Relaxed structures from a DFT study of an N dangling bond (backed by two Si) near the interface of Si3N4 on Si(001)

They can include metastable forms and reference structures, such as a clean host or a free molecule. Learned potentials proposed many of the starting structures, and made any amorphous part.

A reaction's end (H19N72Si163, net moment 1 μB), relaxed in r2SCAN:
254
Lattice="11.5491 0 0 0 11.5491 0 0.5542 0.4135 28.1478" pbc="T T T"
N 6.86 3.569 0.039
Si 6.562 9.031 0.008
N 11.427 5.03 0.12
N 6.53 10.718 0.052
N 8.401 0.627 0.171
H 0.143 5.987 0.319
N 4.04 3.94 0.474
N 4.134 0.22 0.566
Si 9.84 0.343 1.008
Si 9.942 4.538 0.971
Si 9.714 8.452 0.95
Si 2.485 3.458 1.152
Si 5.639 3.832 1.228
Si 2.543 11.522 1.246
Si 2.832 7.727 1.328
Si 5.65 11.449 1.37
Si 5.231 7.871 1.516
Si 10.001 2.371 2.271
Si 2.138 5.667 2.349
Si 9.761 6.37 2.372
Si 5.89 5.845 2.5
Si 5.99 1.934 2.571
Si 2.187 9.635 2.584
Si 9.699 10.086 2.582
Si 2.277 1.809 2.718
Si 5.737 9.713 2.901
Si 8.035 2.165 3.73
Si 0.19 6.055 3.699
Si 0.23 2.16 3.828
Si 7.871 6.055 3.776
Si 0.164 9.858 3.829
Si 3.978 5.788 3.89
Si 7.82 9.856 3.974
Si 4.158 1.943 4.063
Si 3.873 9.747 4.215
Si 0.196 4.123 5.132
Si 7.934 4.084 5.122
Si 0.181 0.227 5.221
Si 7.904 0.281 5.239
Si 0.185 7.902 5.174
Si 4.057 3.941 5.304
Si 3.965 7.713 5.319
Si 7.86 7.887 5.252
Si 4.018 0.131 5.497
Si 9.832 4.066 6.525
Si 9.818 0.184 6.615
Si 2.079 4.043 6.576
Si 6.026 4.036 6.568
Si 2.045 7.843 6.629
Si 5.938 7.841 6.609
Si 9.815 7.862 6.567
Si 2.032 0.206 6.703
Si 6.02 0.19 6.694
Si 9.818 2.158 7.926
Si 9.816 5.952 7.948
Si 2.049 2.161 7.994
Si 5.984 2.152 7.987
Si 2.07 5.935 7.977
Si 5.975 5.934 7.968
Si 2.076 9.769 7.984
Si 5.979 9.759 7.982
Si 9.811 9.771 7.963
Si 4.015 2.159 9.303
Si 7.914 2.155 9.324
Si 11.718 5.937 9.344
Si 4.02 5.959 9.3
Si 7.891 5.952 9.323
Si 7.889 9.742 9.349
Si 4.026 9.776 9.314
Si 11.694 2.157 9.355
Si 11.723 9.749 9.359
Si 4.02 0.188 10.6
Si 7.894 0.187 10.608
Si 11.719 0.18 10.63
Si 4.004 4.073 10.691
Si 7.884 4.07 10.724
Si 11.72 4.066 10.748
Si 4.02 7.85 10.707
Si 7.875 7.822 10.748
Si 11.73 7.821 10.753
Si 5.952 0.226 11.926
Si 2.106 0.207 11.96
Si 9.801 11.674 11.97
Si 2.114 4.083 12.103
Si 5.918 4.088 12.051
Si 9.801 4.076 12.097
Si 2.122 7.834 12.126
Si 5.921 7.832 12.108
Si 9.8 7.786 12.113
Si 5.882 2.128 13.316
Si 9.808 2.061 13.268
Si 2.073 9.858 13.332
Si 5.976 9.874 13.281
Si 2.146 2.105 13.355
Si 9.797 9.761 13.357
Si 2.142 5.935 13.607
Si 5.882 5.916 13.565
Si 9.804 5.921 13.598
Si 7.855 2.021 14.527
Si 11.728 2.024 14.595
Si 4.045 10.023 14.574
Si 7.862 9.739 14.678
Si 11.707 9.781 14.716
Si 4.024 2.195 14.792
Si 7.811 5.848 14.922
Si 11.763 5.928 14.991
Si 4.026 5.929 15.12
Si 7.849 11.721 15.92
Si 4.119 8.224 15.978
Si 11.639 11.727 16.023
Si 4.009 0.281 16.126
Si 7.869 3.743 16.072
Si 11.719 3.792 16.096
Si 7.769 7.867 16.149
Si 11.838 7.981 16.248
Si 3.995 3.809 16.572
H 9.609 9.79 17.126
Si 9.679 0.681 17.283
Si 9.797 3.155 17.278
Si 9.738 8.302 17.307
Si 2.356 8.684 17.4
Si 6.027 11.703 17.381
Si 1.989 11.789 17.402
Si 5.906 8.534 17.469
Si 6.171 3.223 17.634
Si 1.809 3.311 17.732
N 6.074 10.138 18.179
N 2.107 10.249 18.262
N 6.279 1.556 18.439
N 1.626 1.642 18.48
N 2.768 7.439 18.552
N 5.656 7.384 18.747
H 6.38 6.672 18.808
N 9.808 4.002 18.864
N 6.651 4.345 18.93
N 1.341 4.529 18.936
H 11.581 7.178 18.9
H 6.806 10.104 18.9
N 4.02 5.107 19.428
Si 4.178 6.84 19.411
N 11.125 9.891 19.435
Si 9.921 11.156 19.4
Si 1.35 7.332 19.543
Si 9.816 8.714 19.612
Si 8.227 4.072 19.657
Si 11.333 4.252 19.754
Si 1.236 10.149 19.793
Si 0.777 1.369 20.048
N 8.742 10.078 20.117
N 10.664 0.873 20.219
Si 6.411 1.688 20.2
Si 5.373 4.307 20.177
Si 2.476 4.896 20.261
H 10.044 1.65 20.42
N 7.817 2.623 20.594
N 1.623 8.732 20.553
N 5.099 2.709 20.676
N 0.505 2.928 20.65
N 1.745 6.331 20.818
N 1.58 11.535 20.806
H 3.98 10.258 20.85
N 9.293 7.76 20.98
H 6.132 8.666 21.002
N 8.394 5.05 21.073
N 4.155 7.176 21.187
N 10.952 5.07 21.262
N 5.975 0.557 21.477
Si 2.576 7.725 21.531
H 6.53 5.792 21.595
Si 8.342 9.213 21.593
N 5.787 5.107 21.654
Si 9.596 6.15 21.675
N 6.614 9.214 21.714
N 3.104 4.382 21.809
N 3.973 10.389 21.864
Si 11.245 3.487 22.038
Si 8.299 3.586 21.976
Si 4.875 1.797 22.13
Si 4.295 5.707 22.212
Si 2.646 11.473 22.226
N 3.162 1.578 22.343
N 9.778 2.766 22.349
Si 5.686 10.565 22.265
H 11.593 8.767 22.502
Si 2.515 3.114 22.825
H 11.048 11.533 22.788
N 11.303 7.968 23.055
N 2.405 8.069 23.118
N 0.836 3.066 23.201
N 8.956 9.533 23.224
N 9.287 6.413 23.412
N 7.991 3.802 23.687
N 8.199 0.929 23.81
N 5.425 2.039 23.784
Si 9.809 8.083 23.83
N 2.097 10.837 23.806
N 10.897 11.502 23.795
Si 9.094 2.393 23.876
N 4.227 5.936 23.919
Si 1.099 7.425 23.939
N 6.023 10.812 23.972
N 1.351 5.783 24.118
H 4.451 7.925 24.186
Si 9.224 11.085 24.155
Si 2.672 9.242 24.314
Si 6.555 0.87 24.414
N 3.075 3.522 24.377
Si 8.392 5.313 24.466
H 0.59 5.28 24.567
Si 2.831 5.197 24.748
N 4.306 8.804 24.67
Si 12.017 2.766 24.823
Si 0.793 11.539 24.774
N 7.051 6.296 24.887
N 10.325 2.524 24.974
Si 5.504 5.631 25.024
Si 4.465 2.778 25.067
N 1.403 8.436 25.328
Si 5.543 9.773 25.275
N 1.282 1.485 25.532
N 10.088 8.411 25.556
N 5.238 4.127 25.793
N 8.842 10.883 25.841
N 11.92 4.061 25.95
N 9.111 4.851 25.997
N 6.464 0.942 26.139
Si 10.269 3.646 26.227
N 11.888 10.716 26.158
N 3.898 1.715 26.305
H 8.587 1.857 26.267
N 6.989 8.865 26.271
Si 11.656 9.033 26.253
Si 8.823 9.28 26.347
Si 6.785 7.091 26.438
N 2.817 5.327 26.491
N 4.681 10.526 26.518
N 5.212 6.511 26.58
Si 8.06 0.596 26.91
Si 2.294 1.715 26.938
Si 4.988 0.582 26.981
H 3.985 9.953 26.975
Si 4.449 5.057 27.073
Si 1.419 4.569 27.172
H 10.12 3.04 27.561
Si 8.602 5.089 27.656
N 7.836 6.602 27.667
Si 12.028 11.038 27.838
N 2.06 3.175 27.953
N 11.614 9.225 28.029
N 2.032 11.882 28.004
H 7.687 3.006 28.099
H 8.399 7.343 28.072
H 2.979 8.325 28.053
N 8.844 9.056 28.064

A reaction's end (H19N72Si163, net moment 1 μB), relaxed in r2SCAN:
254
Lattice="11.5491 0 0 0 11.5491 0 0.5542 0.4135 28.1478" pbc="T T T"
N 6.794 3.703 0.04
Si 6.568 8.985 0.016
N 11.425 5 0.121
N 6.557 10.679 0.106
H 0.062 5.992 0.224
N 4.015 4.013 0.514
N 4.127 0.104 0.586
Si 9.745 0.428 0.796
Si 9.921 4.52 0.96
Si 9.722 8.483 0.952
Si 2.474 3.467 1.155
Si 5.657 3.894 1.221
Si 2.529 11.487 1.242
Si 2.814 7.731 1.331
Si 5.642 11.427 1.41
Si 5.218 7.865 1.533
Si 9.96 2.354 2.226
Si 2.11 5.678 2.355
Si 9.745 6.389 2.357
Si 5.993 1.954 2.549
Si 9.636 10.194 2.505
Si 5.855 5.865 2.562
Si 2.139 9.625 2.595
Si 2.266 1.798 2.704
Si 5.722 9.695 2.934
Si 8.024 2.16 3.719
Si 0.161 6.055 3.695
Si 0.201 2.146 3.788
Si 7.868 6.058 3.776
Si 0.087 9.875 3.791
Si 3.939 5.806 3.915
Si 4.153 1.95 4.044
Si 7.822 9.848 3.962
Si 3.837 9.753 4.216
Si 0.171 4.11 5.11
Si 7.921 4.081 5.115
Si 0.158 0.229 5.204
Si 7.888 0.276 5.229
Si 0.143 7.922 5.157
Si 4.035 3.941 5.302
Si 3.932 7.726 5.338
Si 7.848 7.891 5.257
Si 4 0.139 5.489
Si 9.818 4.061 6.518
Si 9.801 0.185 6.606
Si 2.053 4.037 6.565
Si 6.011 4.037 6.559
Si 5.921 7.843 6.607
Si 2.003 7.857 6.624
Si 9.797 7.861 6.572
Si 2.009 0.211 6.69
Si 6.005 0.19 6.684
Si 9.803 2.156 7.922
Si 9.8 5.948 7.945
Si 2.03 2.16 7.988
Si 5.969 2.152 7.98
Si 2.044 5.937 7.963
Si 5.957 5.933 7.963
Si 2.056 9.779 7.98
Si 5.964 9.762 7.978
Si 9.796 9.777 7.961
Si 4.001 2.159 9.295
Si 7.9 2.154 9.319
Si 11.703 5.936 9.341
Si 3.999 5.96 9.288
Si 7.876 5.95 9.318
Si 7.875 9.744 9.346
Si 4.01 9.777 9.307
Si 11.679 2.155 9.352
Si 11.706 9.753 9.359
Si 4.009 0.189 10.594
Si 7.883 0.189 10.607
Si 11.708 0.183 10.631
Si 3.99 4.073 10.682
Si 7.871 4.068 10.719
Si 11.709 4.065 10.745
Si 4.006 7.849 10.7
Si 7.863 7.822 10.743
Si 11.719 7.822 10.748
Si 5.941 0.226 11.924
Si 2.098 0.208 11.959
Si 5.906 4.088 12.045
Si 9.791 11.675 11.97
Si 2.105 4.082 12.099
Si 9.79 4.074 12.093
Si 2.112 7.834 12.123
Si 5.909 7.831 12.102
Si 9.789 7.787 12.11
Si 5.875 2.129 13.314
Si 9.801 2.062 13.269
Si 2.068 9.858 13.331
Si 5.969 9.872 13.278
Si 2.141 2.105 13.354
Si 9.79 9.761 13.356
Si 2.136 5.934 13.603
Si 5.875 5.915 13.562
Si 9.797 5.921 13.595
Si 7.848 2.023 14.529
Si 11.725 2.024 14.595
Si 4.041 10.023 14.575
Si 7.856 9.74 14.677
Si 11.703 9.78 14.715
Si 4.021 2.196 14.793
Si 7.806 5.848 14.92
Si 11.759 5.926 14.988
Si 4.022 5.928 15.118
Si 7.849 11.721 15.921
Si 4.12 8.222 15.976
Si 11.64 11.726 16.022
Si 4.011 0.282 16.126
Si 7.87 3.745 16.076
Si 11.721 3.792 16.098
Si 7.769 7.869 16.147
Si 11.839 7.979 16.246
Si 3.998 3.808 16.575
H 9.612 9.79 17.124
Si 9.682 0.681 17.285
Si 9.801 3.156 17.281
Si 9.741 8.303 17.304
Si 2.36 8.68 17.401
Si 6.03 11.704 17.387
Si 1.992 11.788 17.402
Si 5.907 8.532 17.468
Si 6.177 3.222 17.642
Si 1.813 3.31 17.734
N 6.075 10.136 18.18
N 2.114 10.247 18.26
N 6.286 1.555 18.447
N 1.63 1.641 18.481
N 2.773 7.433 18.551
N 5.658 7.378 18.742
H 6.388 6.674 18.811
N 9.816 3.997 18.87
N 6.66 4.339 18.941
N 1.347 4.526 18.94
H 11.588 7.178 18.904
H 6.806 10.1 18.902
N 4.026 5.099 19.435
Si 4.184 6.832 19.412
N 11.136 9.891 19.435
Si 9.931 11.156 19.401
Si 1.359 7.33 19.546
Si 9.829 8.712 19.609
Si 8.237 4.068 19.669
Si 11.342 4.247 19.759
Si 1.248 10.148 19.795
Si 0.788 1.368 20.053
N 8.753 10.075 20.113
N 10.673 0.872 20.224
Si 6.425 1.688 20.209
Si 5.381 4.304 20.187
Si 2.482 4.89 20.27
H 10.052 1.652 20.413
N 7.835 2.619 20.608
N 1.637 8.731 20.553
N 5.113 2.706 20.69
N 0.518 2.926 20.66
N 1.756 6.33 20.821
H 3.997 10.26 20.844
N 1.594 11.534 20.808
N 9.307 7.756 20.976
H 6.147 8.653 21.004
N 8.405 5.048 21.081
N 4.167 7.17 21.186
N 10.965 5.069 21.265
N 5.994 0.557 21.483
Si 2.59 7.725 21.532
H 6.531 5.792 21.608
Si 8.358 9.209 21.59
N 5.793 5.102 21.664
Si 9.608 6.148 21.679
N 6.631 9.208 21.709
N 3.103 4.372 21.818
N 3.991 10.388 21.858
Si 11.263 3.491 22.048
Si 8.31 3.588 21.991
Si 4.891 1.794 22.145
Si 4.299 5.701 22.221
Si 2.663 11.469 22.227
Si 5.705 10.56 22.259
N 3.177 1.573 22.356
N 9.798 2.782 22.377
H 11.615 8.764 22.494
Si 2.515 3.103 22.843
H 11.059 11.571 22.785
N 11.324 7.964 23.046
N 2.425 8.07 23.119
N 0.83 3.042 23.224
N 8.982 9.533 23.214
N 9.304 6.412 23.413
N 8 3.805 23.702
N 8.238 0.937 23.809
N 5.453 2.031 23.8
Si 9.833 8.078 23.823
N 2.115 10.832 23.804
N 10.915 11.522 23.793
Si 9.114 2.411 23.897
N 4.235 5.938 23.925
Si 1.119 7.42 23.935
N 6.06 10.809 23.958
N 1.371 5.778 24.099
Si 9.248 11.082 24.147
H 4.458 7.919 24.226
Si 2.687 9.24 24.318
Si 6.604 0.861 24.398
N 3.096 3.52 24.381
H 0.609 5.266 24.535
Si 8.402 5.322 24.479
N 4.321 8.816 24.681
Si 11.984 2.739 24.848
Si 2.842 5.196 24.753
Si 0.815 11.536 24.769
N 7.051 6.305 24.864
Si 5.513 5.633 25.03
N 10.277 2.503 25.077
Si 4.484 2.785 25.071
N 1.421 8.427 25.328
Si 5.576 9.777 25.263
N 1.305 1.482 25.531
N 10.111 8.398 25.547
N 5.243 4.134 25.807
N 8.839 10.85 25.82
N 11.943 4.075 25.916
N 9.114 4.878 26.012
N 6.603 0.95 26.125
N 11.898 10.709 26.142
N 3.942 1.707 26.308
Si 10.293 3.712 26.266
N 6.997 8.871 26.256
Si 11.675 9.031 26.255
Si 8.837 9.25 26.329
Si 6.802 7.101 26.419
N 2.826 5.342 26.493
N 4.759 10.576 26.496
N 5.23 6.523 26.579
Si 2.327 1.703 26.934
Si 8.031 0.404 27
Si 5.072 0.619 27.001
H 4.051 10.033 26.97
Si 4.46 5.079 27.089
Si 1.432 4.563 27.159
N 7.906 6.69 27.606
H 6.258 2.583 27.721
H 10.256 3.262 27.661
Si 8.543 5.112 27.679
Si 12.016 11.061 27.821
N 9.118 1.28 27.863
N 2.078 3.172 27.936
H 8.524 7.415 27.944
H 5.603 2.346 28.003
N 11.624 9.233 28.026
N 2.041 11.873 27.989
H 2.976 8.335 28.052
N 8.863 9.082 28.05

A reaction's end (H19N72Si163, net moment 1 μB), relaxed in r2SCAN:
254
Lattice="11.5491 0 0 0 11.5491 0 0.5542 0.4135 28.1478" pbc="T T T"
N 6.557 10.528 0.013
H 7.145 2.536 0.064
N 6.844 3.516 0.095
N 11.396 5.015 0.086
H 0.109 5.975 0.278
N 4.023 3.967 0.464
N 4.211 0.23 0.565
Si 9.716 0.435 0.794
Si 9.917 4.546 0.975
Si 9.731 8.443 0.959
Si 2.472 3.478 1.147
Si 5.612 3.91 1.234
Si 2.591 11.528 1.235
Si 2.813 7.74 1.329
Si 5.697 11.284 1.301
Si 5.206 7.872 1.553
H 6.489 0.961 1.677
Si 9.947 2.365 2.213
Si 2.118 5.682 2.351
Si 9.766 6.382 2.373
Si 5.875 5.868 2.527
Si 9.636 10.191 2.469
Si 2.174 9.656 2.577
Si 2.254 1.818 2.699
Si 5.907 2.403 2.935
Si 5.73 9.701 2.941
Si 0.177 6.068 3.707
Si 0.183 2.163 3.788
Si 8.059 2.224 3.789
Si 7.873 6.069 3.781
Si 0.101 9.9 3.764
Si 3.954 5.791 3.902
Si 7.838 9.866 3.955
Si 4.03 1.986 4.168
Si 3.844 9.759 4.22
Si 0.169 4.127 5.12
Si 0.161 7.944 5.143
Si 0.15 0.24 5.197
Si 7.88 0.289 5.229
Si 7.94 4.127 5.167
Si 3.942 7.725 5.324
Si 7.85 7.906 5.251
Si 3.996 3.986 5.37
Si 3.985 0.125 5.528
Si 9.796 0.206 6.608
Si 2.018 4.087 6.613
Si 6.007 4.056 6.576
Si 9.836 4.102 6.555
Si 2.011 7.875 6.62
Si 5.923 7.855 6.606
Si 9.806 7.885 6.563
Si 1.987 0.221 6.707
Si 6.004 0.206 6.696
Si 9.805 2.176 7.929
Si 2.022 2.18 7.997
Si 5.966 2.169 7.99
Si 2.023 5.98 7.994
Si 5.955 5.953 7.974
Si 9.814 5.988 7.965
Si 2.048 9.788 7.99
Si 5.962 9.772 7.981
Si 9.795 9.794 7.96
Si 3.995 2.172 9.3
Si 7.9 2.168 9.324
Si 3.993 5.979 9.297
Si 7.877 5.969 9.323
Si 4.007 9.791 9.312
Si 7.873 9.756 9.347
Si 11.675 2.169 9.364
Si 11.696 5.974 9.376
Si 11.7 9.764 9.368
Si 4.006 0.201 10.599
Si 7.882 0.2 10.608
Si 11.705 0.194 10.638
Si 3.987 4.087 10.685
Si 7.872 4.084 10.721
Si 4.002 7.865 10.709
Si 11.706 4.082 10.753
Si 7.861 7.837 10.75
Si 11.711 7.849 10.778
Si 5.94 0.235 11.925
Si 2.095 0.216 11.964
Si 5.904 4.098 12.046
Si 9.787 11.683 11.974
Si 2.103 4.092 12.104
Si 9.787 4.084 12.1
Si 2.111 7.848 12.136
Si 5.906 7.843 12.107
Si 9.78 7.801 12.126
Si 5.874 2.138 13.314
Si 9.797 2.069 13.271
Si 2.067 9.87 13.339
Si 5.968 9.883 13.28
Si 2.139 2.113 13.357
Si 9.784 9.773 13.365
Si 2.134 5.942 13.608
Si 5.873 5.922 13.563
Si 9.793 5.928 13.602
Si 7.845 2.025 14.53
Si 11.72 2.026 14.595
Si 4.04 10.029 14.576
Si 7.852 9.746 14.682
Si 11.7 9.784 14.718
Si 4.02 2.198 14.792
Si 7.801 5.85 14.924
Si 11.756 5.929 14.991
Si 4.02 5.932 15.118
Si 7.844 11.724 15.925
Si 4.119 8.225 15.973
Si 11.637 11.728 16.024
Si 4.01 0.284 16.127
Si 7.867 3.745 16.077
Si 11.718 3.792 16.096
Si 7.765 7.87 16.147
Si 11.836 7.981 16.246
Si 3.996 3.807 16.574
H 9.605 9.787 17.137
Si 9.677 0.677 17.287
Si 9.798 3.151 17.279
Si 9.737 8.298 17.304
Si 2.357 8.676 17.395
Si 6.024 11.7 17.386
Si 1.991 11.784 17.398
Si 5.905 8.531 17.466
Si 6.174 3.217 17.639
Si 1.812 3.304 17.727
N 6.07 10.133 18.184
N 2.111 10.243 18.257
N 6.281 1.549 18.448
N 1.633 1.636 18.479
N 2.772 7.426 18.544
N 5.658 7.372 18.738
H 6.387 6.666 18.8
N 9.814 3.993 18.868
N 6.659 4.332 18.942
N 1.344 4.521 18.934
H 11.584 7.17 18.901
H 6.806 10.097 18.9
N 4.027 5.091 19.431
Si 4.183 6.825 19.401
N 11.133 9.879 19.438
Si 9.929 11.144 19.4
Si 1.357 7.323 19.537
Si 9.826 8.699 19.609
Si 8.236 4.058 19.664
Si 11.341 4.239 19.752
Si 1.246 10.14 19.789
Si 0.789 1.357 20.045
N 8.752 10.062 20.12
N 10.676 0.859 20.222
Si 6.427 1.676 20.206
Si 5.38 4.294 20.184
Si 2.479 4.884 20.257
H 10.055 1.642 20.397
N 1.636 8.724 20.546
N 7.839 2.603 20.599
N 0.517 2.916 20.649
N 5.119 2.697 20.694
N 1.753 6.323 20.814
N 1.596 11.525 20.805
H 4.012 10.245 20.856
N 9.302 7.74 20.978
H 6.136 8.645 21.027
N 8.403 5.03 21.084
N 4.165 7.164 21.177
N 10.964 5.053 21.265
N 6.002 0.547 21.491
Si 2.588 7.717 21.522
H 6.527 5.785 21.604
Si 8.356 9.194 21.591
N 5.79 5.093 21.663
Si 9.607 6.131 21.678
N 6.63 9.198 21.727
N 3.099 4.362 21.804
N 3.998 10.382 21.869
Si 11.262 3.473 22.037
Si 8.315 3.565 21.982
Si 4.897 1.782 22.144
Si 4.291 5.693 22.203
Si 2.665 11.46 22.221
Si 5.711 10.555 22.276
N 3.183 1.562 22.351
N 9.8 2.755 22.367
H 11.605 8.74 22.464
Si 2.515 3.092 22.825
H 11.058 11.538 22.791
N 11.322 7.949 23.03
N 2.424 8.065 23.109
N 0.832 3.023 23.21
N 8.981 9.511 23.218
N 9.307 6.387 23.417
N 8.002 3.773 23.694
N 8.239 0.914 23.834
N 5.452 2.016 23.803
Si 9.837 8.056 23.817
N 2.117 10.826 23.801
N 10.914 11.496 23.8
Si 9.121 2.383 23.887
N 4.218 5.93 23.906
Si 1.116 7.415 23.923
N 6.066 10.803 23.985
N 1.358 5.77 24.079
H 4.448 7.9 24.232
Si 9.248 11.052 24.153
Si 2.684 9.232 24.309
Si 6.604 0.862 24.422
N 3.09 3.512 24.365
H 0.593 5.261 24.512
Si 8.397 5.287 24.468
Si 2.825 5.186 24.733
N 4.317 8.803 24.679
Si 11.994 2.727 24.833
Si 0.819 11.524 24.771
N 7.046 6.261 24.857
Si 5.495 5.614 25
N 10.289 2.479 25.061
Si 4.476 2.78 25.056
N 1.423 8.417 25.318
Si 5.569 9.752 25.269
N 1.308 1.473 25.531
N 10.128 8.369 25.538
N 5.241 4.121 25.787
N 8.83 10.799 25.824
N 11.94 4.067 25.897
N 9.094 4.83 26.012
N 11.915 10.699 26.148
N 6.598 0.992 26.164
Si 10.303 3.683 26.248
N 3.939 1.723 26.308
N 7.005 8.791 26.251
Si 11.687 9.02 26.259
Si 8.847 9.19 26.33
Si 6.781 7.035 26.412
N 2.809 5.328 26.472
N 5.198 6.505 26.546
N 4.753 10.573 26.494
Si 2.322 1.71 26.936
Si 5.058 0.626 26.976
H 4.043 10.032 26.97
Si 8.021 11.89 26.993
Si 4.436 5.059 27.056
Si 1.412 4.564 27.15
H 10.265 3.214 27.63
Si 8.573 5.039 27.685
N 7.789 6.545 27.67
Si 12.026 11.063 27.828
N 9.042 1.271 27.882
N 2.065 3.177 27.934
H 8.417 7.266 28.02
H 2.987 8.339 28.046
N 8.87 8.941 28.036
N 11.624 9.231 28.027
N 2.071 11.877 27.996
Si 7.134 9.267 28.137
